Relaxed structures from a DFT study of the 180° domain wall on (10-10) in R3c LiTaO3

They can include metastable forms and reference structures, such as a clean host or a free molecule. Learned potentials proposed many of the starting structures, and made any amorphous part.

The unit cell (LiTaO3), relaxed in r2SCAN+rVV10:
{"group": "R3c", "cell": {"a": 5.27, "c": 13.529}, "sites": [["Li", "6a", 0, 0, 0.2059], ["O", "18b", 0.009, 0.3894, 0.7495], ["Ta", "6a", 0, 0, 0.4855]]}

The unit cell (LiTaO3), relaxed in LDA:
{"group": "R3c", "cell": {"a": 5.226, "c": 13.42}, "sites": [["Li", "6a", 0, 0, 0.2944], ["O", "18b", 0.0552, 0.3434, 0.584], ["Ta", "6a", 0, 0, 0.0137]]}

The unit cell (LiTaO3), relaxed in HSE06:
{"group": "R3c", "cell": {"a": 5.292, "c": 13.573}, "sites": [["Li", "6a", 0, 0, 0.2043], ["O", "18b", 0.0087, 0.3953, 0.75], ["Ta", "6a", 0, 0, 0.4856]]}

The unit cell (LiTaO3), relaxed in r2SCAN:
{"group": "R3c", "cell": {"a": 5.291, "c": 13.577}, "sites": [["Li", "6a", 0, 0, 0.2948], ["O", "18b", 0.0591, 0.342, 0.5836], ["Ta", "6a", 0, 0, 0.0146]]}

The unit cell (LiTaO3), relaxed in PBEsol:
{"group": "R3c", "cell": {"a": 5.293, "c": 13.544}, "sites": [["Li", "6a", 0, 0, 0.2944], ["O", "18b", 0.0602, 0.3424, 0.5839], ["Ta", "6a", 0, 0, 0.0141]]}
